Relaxed structures: amorphous Ge31Si20Se32.8Te16.2

A learned potential made each cell by melting and quenching, and set its density. DFT then relaxed only the atoms.

A cell of the glass (Ge25Se26Si16Te13), relaxed in r2SCAN-D3:
80
Lattice="13.3159 0 0 0 13.3159 0 0 0 13.3159" pbc="T T T"
Ge 0.536 8.133 0.145
Se 1.969 1.437 0.538
Te 2.192 10.711 0.45
Te 11.918 12.682 0.55
Te 12.522 5.381 0.57
Se 9.336 2.273 0.862
Ge 11.785 2.23 0.951
Se 5.219 6.496 1.604
Se 11.313 9.099 1.648
Ge 5.083 9.204 1.646
Ge 1.057 12.79 1.741
Ge 1.506 5.897 2.036
Se 7.615 9.175 2.083
Se 9.012 5.673 2.298
Ge 11.324 6.794 2.436
Se 5.837 2.834 2.637
Si 7.182 7.081 2.689
Si 9.184 1.528 2.991
Se 8.344 12.686 2.973
Te 2.133 3.593 3.149
Ge 4.547 4.649 3.653
Se 1.916 9.724 3.801
Te 11.524 1.683 3.938
Ge 0.001 6.552 4.006
Si 7.592 2.847 4.08
Se 4.785 12.528 4.097
Ge 8.832 4.903 4.798
Ge 1.335 11.857 4.767
Si 7.003 12.822 4.814
Ge 5.785 9.36 4.908
Te 6.715 6.706 5.179
Si 0.825 8.413 5.302
Se 12.868 4.837 5.599
Se 7.234 1.498 5.919
Si 3.397 12.592 5.933
Te 10.37 7.942 6.273
Te 7.557 10.878 6.28
Ge 12.718 11.727 6.38
Ge 11.144 0.509 6.506
Se 3.081 1.401 6.711
Te 2.559 7.363 6.927
Ge 12.541 9.296 6.865
Si 4.617 8.999 7.044
Si 11.535 5.876 7.151
Se 12.787 2.014 7.648
Te 9.657 4.08 7.664
Ge 4.006 11.2 7.903
Si 1.405 0.993 8.281
Ge 0.649 12.01 8.542
Ge 0.54 8.206 8.884
Ge 6.202 1.494 9.03
Se 5.687 5.661 8.967
Si 5.446 7.972 8.97
Se 12.575 6.108 9.128
Se 7.536 8.871 9.31
Se 5.844 12.255 9.307
Se 8.594 0.641 9.444
Ge 8.147 5.821 9.577
Ge 2.365 10.544 9.643
Se 11.926 12.181 9.864
Ge 9.66 2.607 10.034
Se 2.28 2.132 10.102
Ge 3.904 8.747 10.68
Se 11.743 2.448 11.341
Si 6.176 2.283 11.411
Se 8.066 3.819 11.434
Si 12.555 0.27 11.53
Te 2.485 6.756 11.514
Se 12.457 8.952 11.576
Si 7.599 9.119 11.624
Ge 2.723 11.987 11.562
Si 1.545 0.695 11.737
Ge 5.17 11.93 11.684
Ge 5.195 5.933 11.908
Te 9.155 11.037 12.168
Se 4.595 3.622 12.371
Se 8.975 7.379 12.375
Si 5.418 9.577 12.421
Si 10.545 9.036 12.774
Te 6.311 0.401 13.137

A cell of the glass (Ge25Se27Si16Te13), relaxed in r2SCAN-D3:
81
Lattice="13.3758 0 0 0 13.3758 0 0 0 13.3758" pbc="T T T"
Si 4.508 0.583 0.22
Se 4.353 2.911 0.333
Te 12.077 6.931 0.527
Se 2.376 7.929 0.463
Se 5.446 9.741 0.518
Si 3.201 10.057 0.539
Si 6.789 0.964 0.685
Se 11.059 2.989 0.744
Ge 4.684 7.458 0.799
Se 0.924 4.221 1.218
Se 7.952 12.431 1.248
Ge 7.371 5.116 2.028
Si 12.781 2.723 2.223
Ge 3.658 13.087 2.345
Ge 7.224 2.659 2.388
Se 0.035 0.607 2.465
Se 2.526 10.971 2.52
Ge 4.993 5.8 2.6
Ge 3.505 3.52 2.924
Ge 2.195 1.356 3.358
Te 9.447 5.883 3.387
Te 9.296 1.561 3.512
Si 5.471 2.405 3.974
Te 0.492 7.75 3.959
Te 5.489 13.249 4.234
Se 12.522 3.792 4.338
Te 9.65 9.671 4.618
Ge 9.984 3.728 4.739
Ge 4.422 6.631 4.919
Te 5.75 9.799 4.865
Ge 12.915 10.146 4.898
Se 2.742 4.717 5.219
Ge 1.807 0.634 5.648
Ge 10.804 7.494 5.753
Se 6.452 5.705 5.961
Te 1.911 11.305 6.033
Ge 13.272 2.214 6.188
Ge 5.639 3.392 6.179
Si 0.757 7.352 6.424
Ge 7.85 10.147 6.411
Si 3.959 9.924 6.64
Ge 3.111 7.694 6.756
Se 11.146 1.329 6.932
Se 12.623 8.988 7.117
Si 3.36 3.587 7.225
Ge 10.157 3.668 7.292
Se 3.256 1.235 7.497
Se 8.095 12.293 7.55
Se 13.089 5.728 7.65
Te 7.607 2.853 7.934
Ge 0.972 3.677 7.867
Te 9.401 7.014 8.123
Si 7.75 8.89 8.449
Ge 6.965 5.591 8.535
Se 4.648 10.494 8.782
Si 3.938 7.023 8.894
Se 12.349 12.119 9.009
Se 4.113 4.7 9.213
Si 8.544 10.959 9.374
Ge 11.303 0.954 9.5
Ge 2.128 10.138 9.459
Ge 0.028 2.516 9.91
Ge 5.735 8.417 9.888
Se 2.173 7.752 10.146
Si 10.736 11.123 10.264
Te 11.716 8.839 10.74
Se 12.86 4.668 10.98
Ge 3.692 0.13 11.235
Se 7.221 11.338 11.21
Te 9.232 5.187 11.517
Se 1.599 1.68 11.688
Te 2.142 11.351 11.996
Se 7.892 1.533 12.112
Se 10.751 12.328 12.238
Se 5.496 6.106 12.312
Si 10.266 7.42 12.257
Ge 2.512 3.897 12.356
Si 8.536 12.73 12.444
Si 12.445 4.579 13.213
Si 7.609 6.117 13.208
Se 8.455 8.28 13.356

A cell of the glass (Ge25Se26Si16Te13), relaxed in r2SCAN-D3:
80
Lattice="13.3159 0 0 0 13.3159 0 0 0 13.3159" pbc="T T T"
Se 1.898 10.588 0.064
Si 5.864 11.583 0.081
Se 5.915 0.563 0.489
Te 3.743 3.886 0.456
Te 7.839 4.711 0.534
Si 12.93 4.923 0.487
Si 1.863 5.632 0.64
Si 7.932 10.598 0.688
Ge 6.187 6.724 0.908
Ge 4.193 10.065 1.208
Ge 11.114 9.646 1.583
Ge 7.151 8.74 1.997
Se 0.256 0.049 2.122
Se 11.357 4.825 2.064
Si 1.501 11.446 2.096
Te 9.604 11.869 2.218
Ge 10.607 2.439 2.43
Ge 4.663 5.486 2.558
Se 2.422 6.651 2.599
Se 9.462 8.006 2.783
Se 3.571 11.792 2.904
Te 13.158 9.783 3.483
Te 3.005 2.265 3.587
Se 8.575 3.411 3.67
Ge 0.679 3.899 4.063
Si 0.03 0.262 4.428
Se 12.058 2.178 4.557
Si 8.839 9.057 4.818
Te 6.266 9.217 4.853
Ge 8.593 0.925 4.999
Ge 9.438 11.497 4.954
Ge 6.002 0.56 5.117
Ge 11.995 11.623 5.054
Ge 3.759 4.427 5.313
Si 2.036 1.022 5.633
Si 9.213 4.216 5.698
Se 2.546 10.751 5.824
Te 11.262 5.647 5.91
Se 7.602 5.77 6.177
Si 9.36 7.279 6.296
Te 5.358 2.651 6.728
Te 1.39 3.34 6.688
Se 0.984 7.539 6.652
Se 9.355 2.295 7.067
Ge 5.352 9.707 7.347
Si 1.202 9.756 7.316
Te 5.567 12.487 7.45
Ge 2.792 12.69 7.411
Te 12.398 11.063 7.59
Te 4.4 6.268 8.008
Se 9.73 8.301 8.306
Ge 7.353 2.559 8.525
Si 2.162 7.268 8.586
Ge 7.413 9.079 8.709
Se 8.866 12.576 9.165
Ge 3.238 4.135 9.365
Se 2.073 9.399 9.424
Se 12.033 1.118 9.72
Ge 7.872 4.7 9.844
Se 10.43 4.596 10.066
Se 1.241 5.765 10.08
Ge 7.403 7.207 10.323
Si 7.852 10.818 10.275
Ge 11.271 7.073 10.56
Si 10.42 13.155 10.72
Se 3.893 1.271 10.797
Se 5.729 11.191 11.088
Ge 6.369 1.108 11.205
Si 11.244 2.704 11.195
Ge 4.652 4.7 11.383
Ge 6.82 3.613 11.742
Te 5.134 7.305 11.806
Se 11.258 11.261 11.759
Se 9.237 7.81 12.028
Ge 1.666 7.337 12.131
Si 9.217 10.192 12.058
Se 9.64 1.434 12.232
Se 13.162 3.149 12.343
Se 12.539 7.046 12.885
Ge 3.423 0.873 13.116

A cell of the glass (Ge24Se26Si16Te13), relaxed in r2SCAN-D3:
79
Lattice="13.2669 0 0 0 13.2669 0 0 0 13.2669" pbc="T T T"
Ge 3.92 12.779 0.057
Se 12.123 4.436 0.329
Si 6.368 4.673 0.255
Ge 2.187 1.359 0.401
Si 1.092 4.857 0.484
Ge 10.814 10.686 0.458
Si 5.841 1.029 0.582
Se 8.58 5.394 0.697
Si 8.088 0.207 0.816
Ge 12.987 11.814 0.81
Ge 7.573 9.256 1.614
Te 11.569 8.51 1.718
Si 8.878 11.361 1.676
Se 5.207 9.553 1.783
Te 9.287 1.965 2.226
Se 5.217 4.474 2.211
Ge 3.327 12.255 2.6
Ge 5.706 2.125 2.728
Ge 12.265 3.531 2.708
Se 1.434 4.652 2.723
Ge 1.392 1.956 2.825
Se 0.697 12.361 2.866
Ge 8.097 5.401 3.374
Se 3.722 1.257 3.797
Se 7.799 8.178 3.77
Te 10.89 5.613 3.895
Te 1.901 8.734 3.92
Si 5.441 8.676 3.945
Te 9.961 11.78 3.916
Ge 3.77 6.833 3.996
Ge 11.662 9.803 4.059
Ge 7.673 2.641 4.216
Ge 3.068 11.061 4.898
Se 5.356 10.386 5.421
Ge 0.156 9.717 5.954
Se 1.307 0.852 6.099
Se 6.528 5.352 6.099
Se 11.339 8.339 6.104
Se 0.476 4.772 6.159
Ge 8.343 1.269 6.304
Te 10.906 2.084 6.288
Ge 11.294 4.68 6.406
Ge 4.109 5.829 6.359
Se 3.724 3.455 6.774
Se 8.346 12.106 6.758
Si 1.523 2.966 7.023
Se 7.729 8.509 7.905
Si 6.635 6.492 8.053
Si 0.734 0.281 8.223
Ge 11.238 6.652 8.21
Te 11.721 12.415 8.235
Se 7.439 1.827 8.502
Se 4.464 6.72 8.636
Te 3.494 10.35 8.796
Ge 7.615 12.775 8.876
Se 0.772 2.389 9.131
Si 9.149 7.327 9.255
Se 8.056 5.328 9.439
Te 13.113 8.432 9.457
Si 2.289 12.409 9.551
Ge 5.375 11.943 9.66
Se 3.967 0.604 10.035
Si 12.258 10.793 10.078
Te 12.05 5.037 10.362
Ge 1.696 5.303 10.605
Si 8.618 11.965 10.988
Si 0.795 11.768 11.227
Si 9.711 8.119 11.35
Si 10.315 10.372 11.359
Ge 12.069 7.33 11.841
Te 6.518 10.879 11.848
Se 9.319 0.559 12.162
Se 6.245 2.737 12.3
Te 5.601 6.734 12.291
Te 13.148 0.638 12.396
Se 2.495 3.525 12.508
Se 1.75 6.739 12.646
Se 1.277 10.354 12.945
Ge 7.981 7.605 12.999

A cell of the glass (Ge25Se26Si16Te13), relaxed in r2SCAN-D3:
80
Lattice="13.3159 0 0 0 13.3159 0 0 0 13.3159" pbc="T T T"
Si 9.377 2.182 0.145
Te 7.134 3.355 0.309
Te 0.39 2.876 0.577
Si 2.182 1.04 1.022
Se 4.723 10.129 1.011
Se 1.993 7.488 1.56
Se 4.242 1.683 1.812
Ge 11.65 12.773 2.065
Se 9.878 1.177 2.171
Si 11.546 8.78 2.337
Si 3.206 9.221 2.435
Ge 0.361 0.912 2.571
Te 7.781 8.225 2.623
Si 0.413 8.365 2.989
Se 9.814 5.062 3.13
Ge 8.481 10.857 3.076
Te 1.384 10.703 3.32
Si 10.016 7.295 3.362
Ge 7.313 5.467 3.459
Ge 10.902 10.828 3.534
Se 4.308 8.379 4.26
Te 4.782 12.377 4.542
Se 0.37 6.772 4.644
Te 2.885 3.351 4.767
Ge 0.437 2.052 4.957
Se 6.888 2.24 5.158
Ge 7.415 11.828 5.25
Se 10.067 7.918 5.603
Ge 4.609 1.574 5.771
Si 4.667 10.061 5.801
Se 6.933 5.916 5.867
Te 10.762 0.662 6.181
Si 12.256 7.686 6.181
Te 1.319 13.227 6.314
Se 6.822 9.769 6.429
Se 13.014 9.753 6.737
Si 7.199 3.873 6.763
Ge 1.712 4.849 6.91
Ge 11.595 3.243 7.029
Se 3.595 6.369 7.2
Ge 8.435 13.224 7.413
Se 3.208 10.198 7.51
Se 9.253 4.003 7.923
Ge 12.624 0.253 8.046
Se 12.453 6.253 8
Si 4.16 1.934 8.123
Se 9.303 11.091 8.226
Se 5.703 3.663 8.498
Si 3.348 8.11 8.609
Ge 2.091 3.068 8.698
Ge 12.553 9.516 9.074
Ge 13.026 2.415 9.208
Te 8.659 7.459 9.293
Ge 11.355 11.683 9.27
Si 11.157 7.642 9.407
Te 4.566 13.184 9.466
Ge 5.464 7.759 9.862
Se 8.077 1.252 9.978
Ge 1.379 8.451 10.024
Ge 8.39 3.709 10.348
Se 5.83 10.04 10.879
Te 3.15 3.605 11.06
Se 0.767 6.506 11.407
Si 4.036 1.289 11.494
Ge 10.221 11.819 11.458
Ge 12.419 1.822 11.637
Si 11.969 7.255 11.584
Se 2.13 10.015 11.658
Ge 10.552 3.457 11.783
Ge 8.272 7.065 11.928
Ge 8.702 0.368 12.068
Se 4.444 7.001 12.061
Si 4.222 9.237 12.24
Se 2.465 13.176 12.437
Te 9.029 9.726 12.728
Se 10.566 5.884 12.788
Te 12.391 11.732 12.977
Si 5.606 1.349 13.274
Ge 11.531 9.099 13.253
Se 6.825 12.722 13.264

A cell of the glass (Ge25Se27Si16Te13), relaxed in r2SCAN-D3:
81
Lattice="13.3758 0 0 0 13.3758 0 0 0 13.3758" pbc="T T T"
Si 4.773 4.577 0.024
Si 12.888 3.583 0.105
Ge 11.994 6.778 0.208
Ge 4.935 2.135 0.303
Ge 0.637 9.854 0.401
Se 2.608 1.619 0.665
Si 1.796 3.735 0.651
Ge 8.477 8.81 0.88
Si 6.914 7.02 1.094
Se 0.536 7.682 1.298
Te 8.802 12.965 1.344
Si 4.674 7.801 1.415
Ge 8.741 2.373 1.708
Te 11.327 4.754 1.753
Ge 12.825 0.068 1.989
Ge 4.203 5.558 2.206
Ge 0.702 11.311 2.338
Ge 6.28 2.258 2.41
Se 2.027 4.796 2.674
Se 3.043 11.793 2.729
Se 7.793 5.759 2.799
Ge 4.192 9.668 3.024
Si 10.686 13.091 3.037
Si 5.978 4.436 3.333
Ge 8.923 9.096 3.404
Se 0.444 1.568 3.546
Se 5.612 0.817 4.248
Se 10.506 11.069 4.174
Si 12.803 10.55 4.286
Te 6.519 10.15 4.435
Se 10.15 1.343 4.521
Se 2.729 8.774 4.703
Ge 9.91 7.342 4.958
Si 12.317 1.727 5.264
Te 12.542 8.208 5.254
Ge 4.338 6.908 5.354
Se 6.272 4.305 5.591
Si 5.044 2.381 5.805
Se 2.787 2.843 5.787
Se 12.331 3.961 5.756
Ge 0.315 11.502 6.273
Ge 2.883 10.85 6.415
Ge 6.178 8.441 6.495
Se 2.507 6.345 7.09
Ge 8.626 8.227 7.086
Te 12.756 0.325 7.28
Si 2.751 4.133 7.678
Ge 12.6 9.708 7.698
Si 12.389 4.139 8.045
Se 8.254 5.982 7.981
Si 5.181 1.88 8.089
Se 12.129 6.402 8.135
Ge 4.956 9.934 8.26
Se 1.655 9.618 8.354
Te 3.613 0.058 8.828
Se 1.018 3.465 9.002
Se 4.611 3.922 8.976
Se 7.163 1.357 9.05
Se 10.895 2.938 9.283
Se 6.848 11.127 9.271
Ge 2.097 7.406 9.417
Ge 10.059 6.268 9.464
Te 4.785 7.697 10.015
Si 5.857 13.05 9.953
Te 9.746 8.733 10.335
Ge 12.105 11.676 10.659
Se 9.83 12.631 10.819
Ge 10.322 4.479 11.167
Se 0.158 0.097 11.514
Te 12.916 5.336 11.556
Te 2.56 10.487 12.127
Se 2.793 4.943 12.312
Te 8.242 2.453 12.373
Ge 4.496 8.744 12.504
Te 5.624 13.157 12.539
Si 9.93 0.642 12.571
Se 6.617 5.713 12.571
Te 6.805 10.105 12.684
Si 10.433 8.537 12.76
Se 11.721 10.474 13.121
Ge 12.258 1.199 13.175
